Relaxed structures from a DFT study of Si on Al's site at the I2 stacking fault on (0001) in AlN (P63mc)

They can include metastable forms and reference structures, such as a clean host or a free molecule. Learned potentials proposed many of the starting structures, and made any amorphous part.

A guest at one site (Al119N120Si, charge +1), relaxed in r2SCAN:
240
Lattice="9.3213 -5.3817 0 0 10.7633 0 -1.5536 -0.8969 24.9637" pbc="T T T"
N 4.661 -2.691 1.872
N 7.768 -2.69 1.873
N 0.001 0 1.873
N 3.108 0 1.873
N 6.215 0 1.873
N 1.554 2.691 1.873
N 4.662 2.691 1.874
N 7.769 2.691 1.872
N 0 5.382 1.872
N 3.108 5.382 1.873
N 6.215 5.382 1.872
N 1.554 8.072 1.873
Al 6.215 -3.588 2.464
Al 1.554 -0.897 2.464
Al 4.661 -0.897 2.464
Al 7.768 -0.896 2.464
Al 0 1.794 2.464
Al 3.108 1.794 2.464
Al 6.215 1.794 2.464
Al 1.554 4.485 2.463
Al 4.662 4.485 2.464
Al 7.768 4.485 2.464
Al 0 7.175 2.464
Al 3.108 7.175 2.464
N 6.214 -3.588 4.365
N 1.554 -0.897 4.365
N 4.661 -0.897 4.364
N 7.768 -0.896 4.365
N 0 1.794 4.365
N 3.108 1.794 4.365
N 6.216 1.794 4.365
N 1.554 4.485 4.364
N 4.662 4.486 4.365
N 7.769 4.485 4.364
N 0 7.175 4.365
N 3.108 7.175 4.365
Al 4.661 -2.69 4.952
Al 7.767 -2.69 4.95
Al 0 0 4.95
Al 3.108 0 4.95
Al 6.214 0 4.952
Al 1.554 2.691 4.95
Al 4.662 2.692 4.95
Al 7.769 2.692 4.952
Al 0.001 5.381 4.952
Al 3.107 5.381 4.952
Al 6.216 5.382 4.952
Al 1.554 8.071 4.95
N 4.66 -2.688 6.857
N 7.767 -2.69 6.853
N 0.001 0.001 6.856
N 3.107 0.001 6.855
N 6.212 0 6.857
N 1.554 2.69 6.855
N 4.663 2.692 6.853
N 7.77 2.693 6.857
N 0.002 5.379 6.857
N 3.106 5.379 6.857
N 6.217 5.382 6.857
N 1.554 8.071 6.854
Al 6.213 -3.586 7.438
Al 1.554 -0.9 7.431
Al 4.659 -0.895 7.441
Al 7.766 -0.896 7.438
Al -0.002 1.796 7.431
Al 3.11 1.796 7.431
Al 6.216 1.795 7.438
Al 1.554 4.482 7.441
Al 4.663 4.486 7.438
Al 7.771 4.486 7.441
Al 0.001 7.174 7.438
Al 3.107 7.174 7.438
N 6.211 -3.583 9.341
N 1.554 -0.9 9.341
N 7.763 -0.895 9.341
N -0.002 1.796 9.341
N 3.11 1.796 9.341
N 6.219 1.798 9.341
N 4.667 4.486 9.341
N 0.002 7.17 9.341
N 3.106 7.17 9.341
N 4.648 -0.889 9.356
N 1.554 4.47 9.356
N 7.782 4.493 9.356
Al 4.655 -2.691 9.926
Al 7.761 -2.686 9.923
Al 0.015 0.008 9.909
Al 3.094 0.008 9.909
Al 6.212 0.006 9.926
Al 1.554 2.675 9.909
Al 4.669 2.695 9.923
Al 7.774 2.691 9.926
Al -0.003 5.377 9.926
Al 3.111 5.377 9.926
Al 6.218 5.387 9.926
Al 1.554 8.064 9.923
N 4.648 -2.678 11.84
N 7.766 -2.689 11.837
N 6.197 0.006 11.84
N 4.664 2.693 11.837
N 7.782 2.704 11.84
N 0.005 5.364 11.84
N 3.104 5.364 11.84
N 6.233 5.388 11.84
N 1.554 8.07 11.837
N 0.095 0.055 11.875
N 3.013 0.055 11.875
N 1.554 2.582 11.875
Al 6.208 -1.79 12.449
Si 1.554 0.897 12.449
Al 7.768 0.897 12.447
Al 6.222 3.592 12.449
Al 1.554 6.271 12.449
Al 4.661 6.279 12.448
Al 7.767 -4.467 12.457
Al 3.093 -1.803 12.457
Al 4.662 0.915 12.457
Al -0.015 3.58 12.457
Al 3.124 3.58 12.457
Al 0.015 8.96 12.457
N 1.554 0.897 14.237
N 7.769 0.897 14.35
N 4.662 6.279 14.35
N 7.772 -4.487 14.35
N 3.108 -1.79 14.35
N 6.217 -1.795 14.351
N 4.658 0.895 14.35
N 0.004 3.587 14.35
N 3.104 3.587 14.35
N 6.213 3.587 14.351
N 1.554 6.281 14.351
N 0 8.974 14.35
Al 6.213 -3.587 14.968
Al 1.554 -0.912 14.956
Al 4.667 -0.899 14.969
Al 7.767 -0.895 14.968
Al -0.012 1.802 14.956
Al 3.121 1.802 14.956
Al 6.218 1.794 14.968
Al 1.554 4.491 14.969
Al 4.663 4.487 14.968
Al 7.764 4.482 14.969
Al 0 7.174 14.968
Al 3.109 7.174 14.968
N 1.554 -0.885 16.837
N 0.011 1.788 16.838
N 3.098 1.788 16.837
N 6.217 -3.588 16.855
N 4.662 -0.897 16.855
N 7.771 -0.898 16.855
N 6.213 1.793 16.855
N 1.555 4.486 16.855
N 4.66 4.484 16.855
N 7.768 4.485 16.855
N 0.001 7.178 16.855
N 3.108 7.178 16.855
Al 7.77 -4.486 17.458
Al 3.108 -1.791 17.458
Al 6.216 -1.794 17.462
Al 1.555 0.897 17.47
Al 4.66 0.896 17.458
Al 7.769 0.897 17.461
Al 0.003 3.587 17.458
Al 3.106 3.587 17.458
Al 6.214 3.587 17.462
Al 1.554 6.28 17.462
Al 4.662 6.279 17.461
Al 0.001 8.972 17.458
N 7.771 -4.483 19.348
N 3.105 -1.792 19.348
N 4.659 0.899 19.348
N 0.001 3.585 19.348
N 3.108 3.585 19.348
N 0.003 8.971 19.348
N 6.215 -1.793 19.351
N 1.554 0.897 19.353
N 7.769 0.897 19.351
N 6.216 3.588 19.351
N 1.554 6.278 19.351
N 4.662 6.279 19.351
Al 6.216 -3.588 19.954
Al 1.554 -0.897 19.958
Al 4.661 -0.896 19.953
Al 7.769 -0.897 19.954
Al 0 1.794 19.958
Al 3.109 1.794 19.958
Al 6.215 1.794 19.954
Al 1.554 4.484 19.953
Al 4.661 4.485 19.954
Al 7.77 4.486 19.953
Al 0.001 7.176 19.954
Al 3.108 7.176 19.954
N 6.216 -3.588 21.846
N 1.554 -0.896 21.849
N 4.661 -0.896 21.846
N 7.769 -0.897 21.846
N 0.001 1.794 21.849
N 3.108 1.794 21.849
N 6.214 1.794 21.846
N 1.554 4.484 21.846
N 4.661 4.485 21.846
N 7.769 4.485 21.846
N 0.001 7.177 21.846
N 3.108 7.177 21.846
Al 7.768 -4.485 22.448
Al 3.108 -1.794 22.448
Al 6.215 -1.794 22.446
Al 1.554 0.897 22.45
Al 4.662 0.897 22.448
Al 7.769 0.897 22.446
Al 0.001 3.588 22.448
Al 3.108 3.588 22.448
Al 6.215 3.588 22.446
Al 1.554 6.279 22.446
Al 4.662 6.279 22.446
Al 0 8.97 22.448
N 7.768 -4.485 24.343
N 3.108 -1.794 24.343
N 6.215 -1.794 24.342
N 1.554 0.897 24.344
N 4.661 0.897 24.343
N 7.769 0.897 24.342
N 0.001 3.588 24.343
N 3.108 3.588 24.343
N 6.215 3.588 24.342
N 1.554 6.279 24.342
N 4.661 6.279 24.342
N 0.001 8.97 24.343
Al 6.215 -3.587 24.938
Al 1.554 -0.897 24.939
Al 4.662 -0.897 24.939
Al 7.768 -0.897 24.938
Al 0.001 1.794 24.939
Al 3.108 1.794 24.939
Al 6.215 1.794 24.938
Al 1.554 4.485 24.938
Al 4.662 4.485 24.938
Al 7.768 4.485 24.939
Al 0.001 7.175 24.938
Al 3.108 7.176 24.938

A guest at one site (Al119N120Si, charge +1), relaxed in r2SCAN:
240
Lattice="9.3213 -5.3817 0 0 10.7633 0 -1.5536 -0.8969 24.9637" pbc="T T T"
N 4.66 -2.691 1.876
N 7.767 -2.691 1.874
N 0 0 1.875
N 3.108 0 1.874
N 6.214 0 1.875
N 1.554 2.691 1.874
N 4.661 2.691 1.876
N 7.768 2.69 1.874
N 0 5.381 1.876
N 3.107 5.381 1.875
N 6.213 5.382 1.874
N 1.553 8.071 1.874
Al 6.214 -3.588 2.462
Al 1.555 -0.898 2.458
Al 4.661 -0.897 2.462
Al 7.767 -0.897 2.462
Al 0 1.796 2.458
Al 3.107 1.794 2.462
Al 6.215 1.793 2.462
Al 1.554 4.484 2.462
Al 4.661 4.485 2.462
Al 7.766 4.484 2.458
Al 0 7.176 2.462
Al 3.107 7.175 2.462
N 6.215 -3.589 4.368
N 1.555 -0.898 4.362
N 4.66 -0.896 4.367
N 7.767 -0.898 4.367
N 0 1.796 4.362
N 3.106 1.793 4.368
N 6.215 1.794 4.367
N 1.554 4.483 4.367
N 4.661 4.486 4.367
N 7.766 4.483 4.362
N 0 7.176 4.368
N 3.106 7.175 4.367
Al 4.66 -2.691 4.948
Al 7.768 -2.691 4.949
Al 0 0 4.928
Al 3.106 -0.001 4.949
Al 1.553 2.69 4.949
Al 4.661 2.691 4.948
Al 7.767 2.691 4.949
Al 0 5.381 4.948
Al 6.215 5.381 4.949
Al 1.554 8.073 4.949
Al 6.214 0 4.95
Al 3.107 5.381 4.95
N 0 0 6.831
N 4.661 -2.692 6.852
N 7.774 -2.697 6.862
N 3.099 -0.003 6.861
N 6.214 0 6.856
N 1.547 2.685 6.862
N 4.66 2.69 6.852
N 7.769 2.699 6.862
N 0 5.382 6.852
N 3.107 5.381 6.856
N 6.222 5.379 6.862
N 1.552 8.081 6.861
Al 6.212 -3.587 7.437
Al 1.54 -0.889 7.418
Al 4.659 -0.898 7.436
Al 7.769 -0.898 7.436
Al 0 1.778 7.418
Al 3.109 1.795 7.437
Al 6.214 1.796 7.436
Al 1.552 4.484 7.436
Al 4.662 4.483 7.436
Al 7.781 4.492 7.418
Al 0 7.172 7.437
Al 3.107 7.177 7.436
N 6.212 -3.587 9.338
N 4.643 -0.894 9.337
N 7.773 -0.914 9.337
N 3.109 1.795 9.338
N 6.226 1.807 9.337
N 1.548 4.467 9.337
N 4.678 4.488 9.337
N 0 7.173 9.338
N 3.095 7.189 9.337
N 1.457 -0.842 9.368
N 0 1.683 9.368
N 7.864 4.54 9.368
Al 4.655 -2.688 9.936
Al 7.753 -2.698 9.94
Si 0 0 9.94
Al 3.108 0.016 9.94
Al 6.214 0 9.93
Al 1.568 2.683 9.94
Al 4.666 2.694 9.936
Al 7.781 2.681 9.94
Al 0 5.375 9.936
Al 3.107 5.381 9.93
Al 6.213 5.398 9.94
Al 1.54 8.063 9.94
N 0 0 11.728
N 4.663 -2.692 11.839
N 7.772 -2.692 11.835
N 3.104 -0.003 11.835
N 6.214 0 11.834
N 1.549 2.689 11.835
N 4.658 2.689 11.839
N 7.767 2.695 11.835
N 0 5.384 11.839
N 3.107 5.381 11.834
N 6.217 5.378 11.835
N 1.555 8.077 11.835
Al 7.753 -4.476 12.442
Al 1.568 0.905 12.442
Al 0 8.952 12.442
Al 3.112 -1.797 12.456
Al 6.214 -1.792 12.454
Al 4.663 0.896 12.454
Al 7.766 0.895 12.454
Al 0 3.594 12.456
Al 3.108 3.59 12.454
Al 6.209 3.584 12.456
Al 1.555 6.277 12.454
Al 4.658 6.278 12.454
N 7.777 -4.49 14.333
N 1.544 0.891 14.333
N 0 8.98 14.333
N 3.109 -1.795 14.354
N 6.217 -1.795 14.353
N 4.658 0.894 14.353
N 7.767 0.9 14.353
N 0 3.589 14.354
N 3.104 3.587 14.353
N 6.213 3.587 14.354
N 1.554 6.282 14.353
N 4.663 6.276 14.353
Al 6.217 -3.59 14.965
Al 1.556 -0.898 14.966
Al 4.663 -0.899 14.971
Al 7.768 -0.895 14.971
Al 0 1.796 14.966
Al 3.104 1.792 14.965
Al 6.212 1.793 14.971
Al 1.553 4.487 14.971
Al 4.659 4.483 14.971
Al 7.766 4.483 14.966
Al 0 7.179 14.965
Al 3.11 7.175 14.971
N 6.218 -3.59 16.855
N 1.553 -0.897 16.855
N 4.662 -0.898 16.86
N 7.769 -0.896 16.86
N 0 1.793 16.855
N 3.104 1.792 16.855
N 6.213 1.794 16.86
N 1.553 4.486 16.86
N 4.66 4.484 16.86
N 7.769 4.485 16.855
N 0 7.18 16.855
N 3.109 7.175 16.86
Al 7.769 -4.486 17.463
Al 3.107 -1.794 17.462
Al 6.216 -1.795 17.462
Al 1.552 0.896 17.463
Al 4.66 0.896 17.462
Al 7.768 0.898 17.462
Al 0 3.588 17.462
Al 3.106 3.587 17.462
Al 6.214 3.588 17.462
Al 1.554 6.28 17.462
Al 4.662 6.278 17.462
Al 0 8.971 17.463
N 7.768 -4.485 19.355
N 3.107 -1.794 19.355
N 6.215 -1.795 19.355
N 1.553 0.897 19.355
N 4.66 0.897 19.355
N 7.768 0.897 19.355
N 0 3.587 19.355
N 3.107 3.587 19.355
N 6.215 3.588 19.355
N 1.553 6.279 19.355
N 4.662 6.279 19.355
N 0 8.97 19.355
Al 6.215 -3.588 19.956
Al 1.554 -0.897 19.956
Al 4.661 -0.897 19.955
Al 7.768 -0.897 19.955
Al 0 1.794 19.956
Al 3.107 1.794 19.956
Al 6.214 1.794 19.955
Al 1.554 4.485 19.955
Al 4.661 4.485 19.955
Al 7.768 4.485 19.956
Al 0 7.176 19.956
Al 3.107 7.176 19.955
N 6.215 -3.588 21.851
N 1.554 -0.897 21.852
N 4.661 -0.897 21.85
N 7.768 -0.897 21.85
N 0 1.794 21.852
N 3.107 1.794 21.851
N 6.214 1.794 21.851
N 1.554 4.485 21.85
N 4.661 4.485 21.851
N 7.768 4.485 21.852
N 0 7.176 21.851
N 3.107 7.175 21.85
Al 7.768 -4.485 22.448
Al 3.108 -1.794 22.447
Al 6.214 -1.794 22.447
Al 1.554 0.897 22.447
Al 4.661 0.897 22.447
Al 7.768 0.897 22.447
Al 0 3.588 22.447
Al 3.107 3.588 22.447
Al 6.214 3.588 22.447
Al 1.554 6.278 22.447
Al 4.661 6.278 22.447
Al 0 8.969 22.448
N 7.768 -4.485 24.346
N 3.107 -1.794 24.346
N 6.214 -1.794 24.345
N 1.554 0.897 24.346
N 4.66 0.897 24.345
N 7.768 0.896 24.345
N 0 3.588 24.346
N 3.107 3.587 24.345
N 6.214 3.588 24.346
N 1.554 6.278 24.345
N 4.66 6.279 24.345
N 0 8.969 24.346
Al 6.214 -3.588 24.936
Al 1.554 -0.897 24.936
Al 4.661 -0.897 24.937
Al 7.768 -0.897 24.937
Al 0 1.794 24.936
Al 3.107 1.794 24.937
Al 6.214 1.793 24.936
Al 1.554 4.485 24.937
Al 4.66 4.485 24.936
Al 7.768 4.485 24.937
Al 0 7.175 24.936
Al 3.107 7.175 24.937

A guest at one site (Al119N120Si, charge +1), relaxed in r2SCAN:
240
Lattice="9.3213 -5.3817 0 0 10.7633 0 -1.5536 -0.8969 24.9637" pbc="T T T"
N 4.661 -2.691 1.869
N 7.768 -2.691 1.869
N 0.001 0 1.869
N 3.108 0 1.87
N 6.215 0 1.87
N 1.554 2.691 1.87
N 4.661 2.691 1.871
N 7.768 2.691 1.87
N 0.001 5.382 1.869
N 3.107 5.381 1.87
N 6.215 5.382 1.87
N 1.554 8.072 1.869
Al 6.215 -3.588 2.465
Al 1.554 -0.897 2.465
Al 4.661 -0.897 2.466
Al 7.768 -0.897 2.465
Al 0 1.794 2.465
Al 3.107 1.794 2.466
Al 6.215 1.794 2.466
Al 1.554 4.485 2.466
Al 4.661 4.485 2.466
Al 7.769 4.485 2.465
Al 0.001 7.175 2.465
Al 3.108 7.176 2.465
N 6.214 -3.588 4.363
N 1.554 -0.897 4.363
N 4.661 -0.897 4.363
N 7.768 -0.897 4.362
N 0 1.794 4.363
N 3.107 1.794 4.364
N 6.215 1.794 4.363
N 1.554 4.485 4.363
N 4.661 4.485 4.363
N 7.768 4.485 4.363
N 0 7.175 4.363
N 3.107 7.175 4.362
Al 4.661 -2.691 4.954
Al 7.768 -2.691 4.954
Al 0 0 4.954
Al 3.107 0 4.954
Al 6.214 0 4.954
Al 1.554 2.691 4.954
Al 4.661 2.691 4.954
Al 7.768 2.691 4.954
Al 0 5.381 4.954
Al 3.107 5.382 4.954
Al 6.215 5.381 4.954
Al 1.554 8.072 4.954
N 4.66 -2.691 6.854
N 7.768 -2.69 6.854
N 0.001 0 6.854
N 3.107 0 6.855
N 6.214 0 6.854
N 1.553 2.691 6.855
N 4.661 2.691 6.855
N 7.768 2.691 6.854
N -0.001 5.381 6.854
N 3.107 5.381 6.854
N 6.215 5.381 6.854
N 1.554 8.072 6.854
Al 6.214 -3.588 7.44
Al 1.553 -0.898 7.441
Al 4.661 -0.898 7.441
Al 7.767 -0.896 7.442
Al -0.001 1.794 7.441
Al 3.107 1.794 7.44
Al 6.215 1.794 7.441
Al 1.553 4.485 7.441
Al 4.661 4.485 7.441
Al 7.769 4.485 7.442
Al 0 7.175 7.44
Al 3.107 7.174 7.442
N 6.214 -3.588 9.341
N 1.553 -0.898 9.345
N 4.661 -0.898 9.345
N 7.764 -0.895 9.346
N -0.001 1.794 9.345
N 3.107 1.794 9.346
N 6.215 1.794 9.345
N 1.553 4.485 9.345
N 4.662 4.485 9.345
N 7.772 4.487 9.346
N 0 7.175 9.341
N 3.107 7.171 9.346
Al 4.661 -2.694 9.927
Al 7.765 -2.69 9.927
Al 0.003 0.002 9.931
Al 3.107 -0.003 9.922
Al 6.211 0.002 9.931
Al 1.551 2.692 9.922
Al 4.663 2.692 9.922
Al 7.771 2.692 9.927
Al -0.002 5.383 9.927
Al 3.107 5.378 9.931
Al 6.217 5.383 9.927
Al 1.553 8.069 9.927
N 4.66 -2.697 11.844
N 7.764 -2.687 11.844
N 3.107 -0.003 11.846
N 1.551 2.692 11.846
N 4.663 2.692 11.846
N 7.773 2.695 11.844
N -0.005 5.384 11.844
N 6.22 5.384 11.844
N 1.555 8.067 11.844
N 0.014 0.008 11.86
N 6.201 0.008 11.86
N 3.107 5.366 11.86
Al 7.771 -4.479 12.443
Al 3.107 -1.803 12.439
Al 6.208 -1.794 12.443
Al 1.568 0.905 12.429
Al 4.647 0.905 12.429
Al 7.765 0.902 12.443
Al -0.008 3.592 12.439
Al 3.107 3.572 12.429
Al 6.223 3.592 12.439
Al 1.551 6.273 12.443
Al 4.664 6.273 12.443
Al 0.007 8.969 12.443
N 7.787 -4.478 14.356
N 3.108 -1.798 14.352
N 6.2 -1.781 14.357
N 7.75 0.903 14.357
N 1.649 0.952 14.392
N 4.567 0.951 14.392
N 3.108 3.479 14.392
N -0.003 3.59 14.352
N 6.219 3.59 14.352
N 1.558 6.26 14.356
N 4.658 6.26 14.357
N 0.015 8.982 14.356
Al 6.215 -3.588 14.962
Al 1.571 -0.908 14.973
Al 4.645 -0.908 14.973
Al 7.761 -0.892 14.964
Al -0.001 1.814 14.973
Si 3.108 1.794 14.967
Al 6.216 1.814 14.973
Al 1.536 4.476 14.973
Al 4.68 4.476 14.973
Al 7.777 4.489 14.964
Al 0.001 7.176 14.962
Al 3.108 7.167 14.964
N 3.108 1.794 16.746
N 6.215 -3.588 16.853
N 1.558 -0.895 16.854
N 4.658 -0.895 16.854
N 7.768 -0.896 16.855
N 0.004 1.796 16.854
N 6.212 1.796 16.854
N 1.555 4.481 16.854
N 4.662 4.481 16.854
N 7.77 4.485 16.855
N 0.001 7.176 16.853
N 3.108 7.175 16.855
Al 1.541 0.889 17.45
Al 4.675 0.889 17.45
Al 3.108 3.603 17.45
Al 7.767 -4.485 17.459
Al 3.108 -1.799 17.464
Al 6.217 -1.795 17.459
Al 7.771 0.897 17.459
Al -0.004 3.591 17.464
Al 6.22 3.591 17.464
Al 1.554 6.281 17.459
Al 4.663 6.281 17.459
Al 0 8.968 17.459
N 7.771 -4.484 19.347
N 3.108 -1.795 19.348
N 6.213 -1.792 19.347
N 1.565 0.903 19.331
N 4.652 0.903 19.331
N 7.767 0.898 19.347
N 0 3.589 19.348
N 3.108 3.576 19.331
N 6.216 3.588 19.348
N 1.555 6.276 19.347
N 4.661 6.276 19.347
N 0.003 8.971 19.347
Al 6.215 -3.588 19.953
Al 1.556 -0.896 19.951
Al 4.66 -0.896 19.951
Al 7.767 -0.896 19.954
Al 0.003 1.795 19.951
Al 3.108 1.794 19.963
Al 6.214 1.795 19.951
Al 1.554 4.483 19.951
Al 4.662 4.483 19.951
Al 7.77 4.486 19.954
Al 0.001 7.176 19.954
Al 3.108 7.174 19.954
N 6.215 -3.588 21.843
N 1.555 -0.894 21.84
N 4.662 -0.894 21.84
N 7.769 -0.897 21.843
N 0.004 1.793 21.84
N 3.108 1.794 21.845
N 6.213 1.793 21.84
N 1.557 4.483 21.84
N 4.659 4.483 21.84
N 7.768 4.485 21.843
N 0.001 7.176 21.843
N 3.108 7.176 21.843
Al 7.769 -4.485 22.446
Al 3.108 -1.793 22.445
Al 6.215 -1.793 22.446
Al 7.768 0.897 22.446
Al 0.002 3.587 22.445
Al 6.214 3.587 22.445
Al 1.555 6.278 22.446
Al 4.661 6.278 22.446
Al 0.001 8.97 22.446
Al 1.554 0.897 22.45
Al 4.662 0.897 22.451
Al 3.108 3.589 22.45
N 7.769 -4.484 24.338
N 3.108 -1.793 24.337
N 6.214 -1.794 24.338
N 1.555 0.897 24.34
N 4.661 0.897 24.34
N 7.768 0.897 24.338
N 0.001 3.588 24.337
N 3.108 3.588 24.34
N 6.215 3.588 24.337
N 1.554 6.278 24.338
N 4.662 6.278 24.338
N 0.001 8.97 24.338
Al 6.215 -3.588 24.938
Al 1.554 -0.897 24.94
Al 4.661 -0.897 24.94
Al 7.768 -0.897 24.938
Al 0.001 1.794 24.94
Al 3.108 1.794 24.941
Al 6.215 1.794 24.939
Al 1.554 4.485 24.939
Al 4.662 4.485 24.939
Al 0.001 7.176 24.938
Al 3.108 7.175 24.938
Al -1.553 9.867 24.938

A guest at one site (Al119N120Si, charge +1), relaxed in r2SCAN:
240
Lattice="9.3213 -5.3817 0 0 10.7633 0 -1.5536 -0.8969 24.9637" pbc="T T T"
N 4.661 -2.69 1.874
N 7.769 -2.693 1.874
N 0.001 0 1.875
N 3.107 -0.003 1.87
N 6.214 0 1.875
N 1.552 2.691 1.87
N 4.663 2.691 1.87
N 7.767 2.689 1.874
N 0.002 5.381 1.874
N 3.107 5.38 1.875
N 6.213 5.381 1.874
N 1.553 8.073 1.874
Al 3.107 1.793 2.436
Al 6.214 -3.588 2.458
Al 1.555 -0.897 2.457
Al 4.66 -0.897 2.457
Al 7.768 -0.898 2.456
Al 0.001 1.794 2.457
Al 6.214 1.794 2.457
Al 1.554 4.483 2.456
Al 4.661 4.483 2.457
Al 7.768 4.484 2.455
Al 0 7.175 2.458
Al 3.107 7.175 2.455
N 3.107 1.793 4.339
N 6.215 -3.588 4.364
N 1.56 -0.892 4.369
N 4.655 -0.892 4.369
N 7.768 -0.897 4.359
N 0.008 1.796 4.369
N 6.206 1.796 4.369
N 1.556 4.476 4.369
N 4.659 4.476 4.369
N 7.768 4.484 4.359
N 0 7.175 4.364
N 3.107 7.175 4.359
Al 4.659 -2.69 4.944
Al 7.77 -2.691 4.944
Al -0.003 -0.002 4.944
Al 3.107 0.015 4.925
Al 6.217 -0.002 4.944
Al 1.567 2.683 4.925
Al 4.648 2.683 4.925
Al 7.766 2.691 4.944
Al 0 5.379 4.944
Al 3.107 5.384 4.944
Al 6.214 5.379 4.944
Al 1.555 8.073 4.944
N 4.656 -2.673 6.845
N 7.787 -2.696 6.845
N -0.004 -0.003 6.844
N 6.219 -0.003 6.844
N 7.75 2.686 6.845
N 0.013 5.367 6.845
N 3.108 5.386 6.844
N 6.202 5.367 6.845
N 1.559 8.09 6.845
N 3.108 0.11 6.876
N 1.65 2.635 6.876
N 4.565 2.635 6.876
Al 6.215 -3.588 7.437
Al 1.537 -0.889 7.448
Al 4.678 -0.889 7.448
Al 7.775 -0.902 7.443
Al -0.001 1.774 7.448
Si 3.108 1.793 7.45
Al 6.216 1.774 7.448
Al 1.57 4.495 7.448
Al 4.645 4.495 7.448
Al 7.761 4.48 7.443
Al 0 7.175 7.437
Al 3.108 7.183 7.443
N 3.108 1.793 9.228
N 6.215 -3.588 9.329
N 1.554 -0.893 9.332
N 4.661 -0.894 9.332
N 7.769 -0.898 9.335
N 0.004 1.791 9.332
N 6.211 1.791 9.332
N 1.558 4.482 9.332
N 4.658 4.482 9.332
N 7.767 4.483 9.335
N 0 7.175 9.329
N 3.108 7.176 9.335
Al 4.663 -2.693 9.938
Al 7.766 -2.692 9.938
Al -0.004 -0.003 9.943
Al 3.108 -0.018 9.929
Al 6.219 -0.003 9.943
Al 1.539 2.699 9.929
Al 4.676 2.699 9.929
Al 7.771 2.69 9.938
Al 0 5.383 9.938
Al 3.108 5.386 9.943
Al 6.216 5.383 9.938
Al 1.553 8.07 9.938
N 4.662 -2.688 11.838
N 7.77 -2.694 11.838
N -0.001 -0.002 11.84
N 3.107 0.01 11.821
N 6.216 -0.002 11.84
N 1.563 2.685 11.821
N 4.652 2.685 11.821
N 7.766 2.688 11.838
N 0.003 5.38 11.838
N 3.107 5.383 11.84
N 6.211 5.38 11.838
N 1.553 8.075 11.838
Al 7.766 -4.487 12.457
Al 3.107 -1.792 12.451
Al 6.217 -1.796 12.457
Al 1.552 0.895 12.453
Al 4.663 0.895 12.453
Al 7.77 0.895 12.457
Al 0.003 3.586 12.451
Al 3.108 3.59 12.453
Al 6.212 3.586 12.451
Al 1.554 6.281 12.457
Al 4.661 6.281 12.457
Al -0.002 8.967 12.457
N 7.767 -4.486 14.358
N 3.107 -1.791 14.352
N 6.216 -1.795 14.358
N 1.554 0.897 14.352
N 4.66 0.897 14.352
N 7.769 0.895 14.358
N 0.004 3.585 14.352
N 3.107 3.586 14.352
N 6.211 3.585 14.352
N 1.554 6.279 14.358
N 4.661 6.279 14.358
N -0.001 8.968 14.358
Al 6.214 -3.588 14.973
Al 1.553 -0.897 14.97
Al 4.662 -0.897 14.97
Al 7.77 -0.899 14.97
Al 0 1.792 14.97
Al 3.107 1.793 14.97
Al 6.215 1.792 14.97
Al 1.555 4.485 14.97
Al 4.66 4.485 14.97
Al 7.766 4.483 14.971
Al 0 7.175 14.973
Al 3.107 7.177 14.97
N 6.214 -3.589 16.864
N 1.554 -0.897 16.863
N 4.661 -0.897 16.863
N 7.769 -0.898 16.863
N 0.001 1.793 16.863
N 3.107 1.793 16.862
N 6.214 1.793 16.863
N 1.554 4.484 16.863
N 4.66 4.484 16.863
N 7.767 4.483 16.863
N 0 7.175 16.864
N 3.107 7.176 16.863
Al 7.768 -4.486 17.463
Al 3.107 -1.794 17.463
Al 6.215 -1.794 17.463
Al 1.554 0.896 17.463
Al 4.661 0.896 17.463
Al 7.768 0.896 17.463
Al 0.001 3.587 17.463
Al 3.107 3.587 17.463
Al 6.214 3.587 17.463
Al 1.554 6.278 17.463
Al 4.661 6.278 17.463
Al 0 8.969 17.463
N 7.768 -4.486 19.359
N 3.107 -1.794 19.359
N 6.215 -1.794 19.359
N 1.554 0.896 19.359
N 4.661 0.896 19.359
N 7.768 0.896 19.359
N 0 3.587 19.359
N 3.107 3.587 19.359
N 6.214 3.587 19.359
N 1.554 6.278 19.359
N 4.661 6.278 19.359
N 0 8.969 19.359
Al 6.214 -3.588 19.954
Al 1.554 -0.898 19.955
Al 4.661 -0.898 19.955
Al 7.768 -0.898 19.955
Al 0 1.793 19.955
Al 3.107 1.793 19.955
Al 6.215 1.793 19.955
Al 1.554 4.484 19.955
Al 4.661 4.484 19.955
Al 7.768 4.484 19.954
Al 0 7.175 19.954
Al 3.107 7.175 19.955
N 6.214 -3.588 21.853
N 1.554 -0.898 21.854
N 4.661 -0.898 21.853
N 7.768 -0.898 21.853
N 0 1.793 21.854
N 3.107 1.793 21.854
N 6.215 1.793 21.853
N 1.554 4.484 21.853
N 4.661 4.484 21.853
N 7.768 4.484 21.853
N 0 7.174 21.853
N 3.107 7.174 21.853
Al 7.767 -4.486 22.444
Al 3.108 -1.795 22.444
Al 6.215 -1.795 22.445
Al 1.554 0.896 22.444
Al 4.661 0.896 22.444
Al 7.768 0.896 22.445
Al 0 3.587 22.444
Al 3.107 3.587 22.444
Al 6.214 3.587 22.445
Al 1.554 6.278 22.445
Al 4.661 6.278 22.445
Al 0 8.968 22.444
N 7.767 -4.486 24.345
N 3.108 -1.795 24.345
N 6.215 -1.795 24.347
N 1.554 0.896 24.347
N 4.662 0.896 24.345
N 7.768 0.896 24.346
N 0 3.588 24.345
N 3.107 3.588 24.345
N 6.214 3.587 24.347
N 1.554 6.278 24.347
N 4.661 6.278 24.346
N -0.001 8.968 24.345
Al 6.214 -3.589 24.933
Al 1.554 -0.9 24.929
Al 4.661 -0.898 24.933
Al 7.768 -0.897 24.933
Al -0.001 1.794 24.929
Al 3.109 1.794 24.929
Al 6.214 1.793 24.933
Al 1.554 4.484 24.933
Al 4.66 4.484 24.933
Al 7.768 4.484 24.933
Al 0 7.175 24.933
Al 3.108 7.175 24.933
